Relaxed structures: P63/mmc Cr2AlC(0001) on P63mc CdS(0001)A

9 cells of Cr2AlC(0001) on 4 of CdS(0001)A, with [2-1-10] along [11-20]; the film is strained by −2.1% and −2.1% in the plane and +1.0% along its normal. The learned potential PET-MAD placed the film on the substrate, for up to three pairs of terminations. DFT then relaxed up to 6 Å on each side of the interface, with the rest of the substrate held and the rest of the film rigid, and the same atoms of each slab alone.

The strained slab of P63/mmc Cr2AlC(0001) alone (18 Al, 18 C and 36 Cr atoms), relaxed in r2SCAN+rVV10:
72
Lattice="8.2985 0 0 -4.1492 7.1867 0 0 0 24" pbc="T T F"
Cr 0.627 0.857 6.683
Cr 3.393 0.857 6.683
Cr 6.159 0.857 6.683
Cr -0.756 3.253 6.683
Cr 2.01 3.253 6.683
Cr 4.776 3.253 6.683
Cr -2.14 5.648 6.683
Cr 0.627 5.648 6.683
Cr 3.393 5.648 6.683
C 2.014 0.056 7.716
C 4.78 0.056 7.716
C 7.546 0.056 7.716
C 0.631 2.452 7.716
C 3.397 2.452 7.716
C 6.163 2.452 7.716
C -0.752 4.847 7.716
C 2.014 4.847 7.716
C 4.78 4.847 7.716
Cr -0.748 1.651 8.825
Cr 2.018 1.651 8.825
Cr 4.785 1.651 8.825
Cr -2.131 4.046 8.825
Cr 0.635 4.046 8.825
Cr 3.402 4.046 8.825
Cr -3.514 6.442 8.825
Cr -0.748 6.442 8.825
Cr 2.018 6.442 8.825
Al 0.624 0.858 10.921
Al 3.39 0.858 10.921
Al 6.157 0.858 10.921
Al -0.759 3.254 10.921
Al 2.007 3.254 10.921
Al 4.774 3.254 10.921
Al -2.142 5.649 10.921
Al 0.624 5.649 10.921
Al 3.391 5.649 10.921
Cr -0.754 1.654 13.009
Cr 2.012 1.654 13.009
Cr 4.779 1.654 13.009
Cr -2.137 4.05 13.009
Cr 0.629 4.05 13.009
Cr 3.395 4.05 13.009
Cr -3.52 6.445 13.009
Cr -0.754 6.445 13.009
Cr 2.012 6.445 13.009
C 2.012 0.058 14.11
C 4.778 0.058 14.11
C 7.545 0.058 14.11
C 0.629 2.453 14.11
C 3.395 2.453 14.11
C 6.161 2.453 14.11
C -0.754 4.849 14.11
C 2.012 4.849 14.11
C 4.778 4.849 14.11
Cr 0.629 0.855 15.188
Cr 3.395 0.855 15.188
Cr 6.161 0.855 15.188
Cr -0.754 3.251 15.188
Cr 2.012 3.251 15.188
Cr 4.778 3.251 15.188
Cr -2.137 5.646 15.188
Cr 0.629 5.646 15.188
Cr 3.395 5.646 15.188
Al -0.76 1.656 17.372
Al 2.007 1.656 17.372
Al 4.773 1.656 17.372
Al -2.143 4.051 17.372
Al 0.623 4.051 17.372
Al 3.39 4.051 17.372
Al -3.526 6.447 17.372
Al -0.76 6.447 17.372
Al 2.007 6.447 17.372

The interface (18 Al, 18 C, 28 Cd, 36 Cr and 28 S atoms), relaxed in r2SCAN+rVV10:
128
Lattice="8.2985 0 0 -4.1492 7.1867 0 0 0 48" pbc="T T F"
S 2.058 1.144 6.568
S -0.062 4.819 6.571
S 4.183 4.824 6.573
Cd 3.745 2.622 7.549
Cd 2.059 5.546 7.548
Cd -2.087 5.992 7.53
Cd 0.375 2.621 7.553
S -0.014 2.397 10.043
S 4.146 2.396 10.041
S 2.067 5.999 10.039
S -2.083 5.993 10.094
Cd 2.066 1.191 10.876
Cd 6.214 1.201 10.876
Cd -0.017 4.802 10.876
Cd 4.15 4.799 10.875
S 2.075 1.198 13.417
S 6.224 1.198 13.417
S 0 4.791 13.417
S 4.149 4.791 13.417
Cd 0 2.396 14.256
Cd 4.149 2.396 14.256
Cd -2.075 5.989 14.256
Cd 2.075 5.989 14.256
S 0 2.396 16.797
S 4.149 2.396 16.797
S -2.075 5.989 16.797
S 2.075 5.989 16.797
Cd 2.075 1.198 17.637
Cd 6.224 1.198 17.637
Cd 0 4.791 17.637
Cd 4.149 4.791 17.637
S 2.075 1.198 20.178
S 6.224 1.198 20.178
S 0 4.791 20.178
S 4.149 4.791 20.178
Cd 0 2.396 21.017
Cd 4.149 2.396 21.017
Cd -2.075 5.989 21.017
Cd 2.075 5.989 21.017
S 0 2.396 23.558
S 4.149 2.396 23.558
S -2.075 5.989 23.558
S 2.075 5.989 23.558
Cd -0.002 4.789 24.307
Cd 2.09 1.203 24.432
Cd 6.205 1.204 24.433
Cd 4.147 4.773 24.471
S 0.013 5.087 26.841
S 2.151 1.494 26.951
S 6.17 1.503 26.953
S 4.16 5.027 27.006
Cd 0.018 2.814 27.877
Cd 4.158 2.678 28.011
Cd -1.941 6.219 27.976
Cd 1.967 6.224 27.975
S 0.012 0.371 28.986
Cr 2.779 1.994 30.539
Cr 5.539 1.993 30.538
Cr -1.371 4.394 30.532
Cr 1.394 4.394 30.522
Cr 4.159 4.385 30.52
Cr 0.012 6.787 30.539
Cr 0.008 1.94 30.597
Cr -2.794 6.806 30.601
Cr 2.815 6.808 30.605
C 4.16 1.199 31.578
C 0.014 3.605 31.587
C 2.777 3.594 31.562
C 5.541 3.593 31.564
C -1.354 5.978 31.597
C 1.381 5.977 31.6
C 1.4 1.2 31.666
C 6.923 1.2 31.669
C 4.161 5.975 31.663
Cr 2.792 0.394 32.705
Cr 5.533 0.391 32.707
Cr -1.37 2.81 32.702
Cr 1.395 2.81 32.702
Cr 4.161 2.797 32.677
Cr -2.743 5.176 32.701
Cr 0.016 5.184 32.708
Cr 2.767 5.178 32.703
Cr 0.014 0.397 32.785
Al 0.008 2.013 34.811
Al 2.776 2.005 34.802
Al 5.535 2.006 34.801
Al -1.376 4.397 34.81
Al 1.389 4.397 34.81
Al 4.157 4.395 34.803
Al -2.749 6.787 34.814
Al 0.007 6.792 34.811
Al 2.764 6.787 34.814
Cr 0.013 0.401 36.898
Cr 2.779 0.401 36.898
Cr 5.545 0.401 36.898
Cr -1.37 2.796 36.898
Cr 1.396 2.796 36.898
Cr 4.162 2.796 36.898
Cr -2.753 5.192 36.898
Cr 0.013 5.192 36.898
Cr 2.779 5.192 36.898
C 1.396 1.2 37.999
C 4.162 1.2 37.999
C 6.928 1.2 37.999
C 0.013 3.595 37.999
C 2.779 3.595 37.999
C 5.545 3.595 37.999
C -1.37 5.991 37.999
C 1.396 5.991 37.999
C 4.162 5.991 37.999
Cr 0.013 1.997 39.077
Cr 2.779 1.997 39.077
Cr 5.545 1.997 39.077
Cr -1.37 4.393 39.077
Cr 1.396 4.393 39.077
Cr 4.162 4.393 39.077
Cr -2.753 6.788 39.077
Cr 0.013 6.788 39.077
Cr 2.779 6.788 39.077
Al 0.007 0.402 41.261
Al 2.773 0.402 41.261
Al 5.54 0.402 41.261
Al -1.376 2.798 41.261
Al 1.39 2.798 41.261
Al 4.157 2.798 41.261
Al -2.759 5.194 41.261
Al 0.007 5.194 41.261
Al 2.773 5.194 41.261

The interface (18 Al, 18 C, 28 Cd, 36 Cr and 28 S atoms), relaxed in r2SCAN+rVV10:
128
Lattice="8.2985 0 0 -4.1492 7.1867 0 0 0 48" pbc="T T F"
S 2.058 1.144 6.574
S -0.062 4.819 6.577
S 4.183 4.824 6.578
Cd -2.087 5.992 7.535
Cd 0.375 2.621 7.559
Cd 3.745 2.622 7.555
Cd 2.059 5.546 7.554
S -0.014 2.397 10.049
S 4.146 2.396 10.046
S 2.067 5.999 10.045
S -2.083 5.993 10.1
Cd 2.066 1.191 10.882
Cd 6.214 1.201 10.881
Cd -0.017 4.802 10.881
Cd 4.15 4.799 10.881
S 2.075 1.198 13.423
S 6.224 1.198 13.423
S 0 4.791 13.423
S 4.149 4.791 13.423
Cd 0 2.396 14.262
Cd 4.149 2.396 14.262
Cd -2.075 5.989 14.262
Cd 2.075 5.989 14.262
S 0 2.396 16.803
S 4.149 2.396 16.803
S -2.075 5.989 16.803
S 2.075 5.989 16.803
Cd 2.075 1.198 17.643
Cd 6.224 1.198 17.643
Cd 0 4.791 17.643
Cd 4.149 4.791 17.643
S 2.075 1.198 20.183
S 6.224 1.198 20.183
S 0 4.791 20.183
S 4.149 4.791 20.183
Cd 0 2.396 21.023
Cd 4.149 2.396 21.023
Cd -2.075 5.989 21.023
Cd 2.075 5.989 21.023
S 0 2.396 23.564
S 4.149 2.396 23.564
S -2.075 5.989 23.564
S 2.075 5.989 23.564
Cd 6.17 1.169 24.346
Cd -0.002 4.853 24.349
Cd 2.129 1.167 24.414
Cd 4.154 4.788 24.499
Cd -0.1 2.445 26.777
S 6.04 1.116 26.86
S -0.025 4.977 26.863
S 2.059 1.2 26.953
S 4.213 4.749 27.03
Cd 2.125 5.954 27.971
Cd 4.085 2.374 28.115
Cd -2.091 6.045 28.117
S -0.752 2.813 29.298
Al 2.032 5.997 30.729
Al 4.746 1.195 30.813
Al 3.449 3.592 30.781
Al -0.752 6.047 30.812
Al 4.821 5.972 30.78
Al 2.073 1.181 30.858
Al 7.557 1.185 30.923
Al 0.662 3.616 30.924
Al 6.168 3.608 30.979
Cr 0.656 0.399 32.88
Cr 3.407 0.411 32.9
Cr 6.169 0.399 32.867
Cr 2.042 2.799 32.88
Cr 4.786 2.792 32.899
Cr -2.115 5.213 32.899
Cr 0.649 5.212 32.866
Cr 3.411 5.199 32.874
Cr -0.727 2.797 32.957
C 0.656 1.999 33.997
C 3.411 2.001 33.998
C 6.178 1.997 33.994
C -0.731 4.405 33.993
C 2.031 4.402 33.969
C 4.797 4.399 33.977
C -2.117 6.798 33.998
C 0.645 6.797 33.982
C 3.412 6.793 33.969
Cr 2.028 1.207 35.09
Cr 4.799 1.202 35.079
Cr 7.565 1.19 35.081
Cr 0.662 3.607 35.081
Cr 3.413 3.603 35.071
Cr 6.177 3.603 35.086
Cr -0.731 5.996 35.079
Cr 2.031 5.997 35.065
Cr 4.795 5.996 35.071
Al 0.645 0.408 37.164
Al 3.411 0.408 37.164
Al 6.177 0.408 37.164
Al -0.739 2.803 37.164
Al 2.028 2.803 37.164
Al 4.794 2.803 37.164
Al -2.122 5.199 37.164
Al 0.645 5.199 37.164
Al 3.411 5.199 37.164
Cr 2.029 1.211 39.266
Cr 4.795 1.211 39.266
Cr 7.561 1.211 39.266
Cr 0.646 3.606 39.266
Cr 3.412 3.606 39.266
Cr 6.178 3.606 39.266
Cr -0.737 6.002 39.266
Cr 2.029 6.002 39.266
Cr 4.795 6.002 39.266
C 0.645 2.008 40.388
C 3.411 2.008 40.388
C 6.177 2.008 40.388
C -0.738 4.403 40.388
C 2.028 4.403 40.388
C 4.794 4.403 40.388
C -2.122 6.799 40.388
C 0.645 6.799 40.388
C 3.411 6.799 40.388
Cr 0.645 0.411 41.438
Cr 3.412 0.411 41.438
Cr 6.178 0.411 41.438
Cr -0.738 2.806 41.438
Cr 2.029 2.806 41.438
Cr 4.795 2.806 41.438
Cr -2.121 5.202 41.438
Cr 0.645 5.202 41.438
Cr 3.412 5.202 41.438

The strained slab of P63/mmc Cr2AlC(0001) alone (18 Al, 18 C and 36 Cr atoms), relaxed in r2SCAN+rVV10:
72
Lattice="8.2985 0 0 -4.1492 7.1867 0 0 0 24" pbc="T T F"
Al 2.022 1.203 6.727
Al 4.788 1.203 6.727
Al 7.554 1.203 6.727
Al 0.639 3.598 6.727
Al 3.405 3.598 6.727
Al 6.171 3.598 6.727
Al -0.744 5.994 6.727
Al 2.022 5.994 6.727
Al 4.788 5.994 6.727
Cr 0.625 0.413 8.824
Cr 3.391 0.413 8.824
Cr 6.157 0.413 8.823
Cr -0.758 2.808 8.824
Cr 2.008 2.808 8.824
Cr 4.774 2.808 8.823
Cr -2.141 5.204 8.824
Cr 0.625 5.204 8.823
Cr 3.391 5.204 8.823
C 0.628 2.008 9.918
C 3.394 2.008 9.918
C 6.16 2.008 9.918
C -0.755 4.403 9.918
C 2.011 4.403 9.918
C 4.777 4.403 9.918
C -2.138 6.799 9.918
C 0.628 6.799 9.918
C 3.394 6.799 9.918
Cr 2.015 1.207 11.01
Cr 4.781 1.207 11.01
Cr 7.547 1.207 11.01
Cr 0.632 3.603 11.01
Cr 3.398 3.603 11.01
Cr 6.164 3.603 11.01
Cr -0.751 5.998 11.01
Cr 2.015 5.998 11.01
Cr 4.781 5.998 11.01
Al 0.628 0.409 13.1
Al 3.395 0.409 13.1
Al 6.161 0.409 13.1
Al -0.755 2.805 13.1
Al 2.012 2.805 13.1
Al 4.778 2.805 13.1
Al -2.138 5.2 13.1
Al 0.628 5.2 13.1
Al 3.395 5.2 13.1
Cr 2.013 1.212 15.202
Cr 4.779 1.212 15.202
Cr 7.545 1.212 15.202
Cr 0.63 3.608 15.202
Cr 3.396 3.608 15.202
Cr 6.162 3.608 15.202
Cr -0.753 6.003 15.202
Cr 2.013 6.003 15.202
Cr 4.779 6.003 15.202
C 0.629 2.009 16.323
C 3.395 2.009 16.323
C 6.161 2.009 16.323
C -0.754 4.405 16.323
C 2.012 4.405 16.323
C 4.778 4.405 16.323
C -2.138 6.8 16.323
C 0.629 6.8 16.323
C 3.395 6.8 16.323
Cr 0.629 0.412 17.374
Cr 3.396 0.412 17.374
Cr 6.162 0.412 17.374
Cr -0.754 2.808 17.374
Cr 2.012 2.808 17.374
Cr 4.779 2.808 17.374
Cr -2.137 5.203 17.374
Cr 0.629 5.203 17.374
Cr 3.396 5.203 17.374
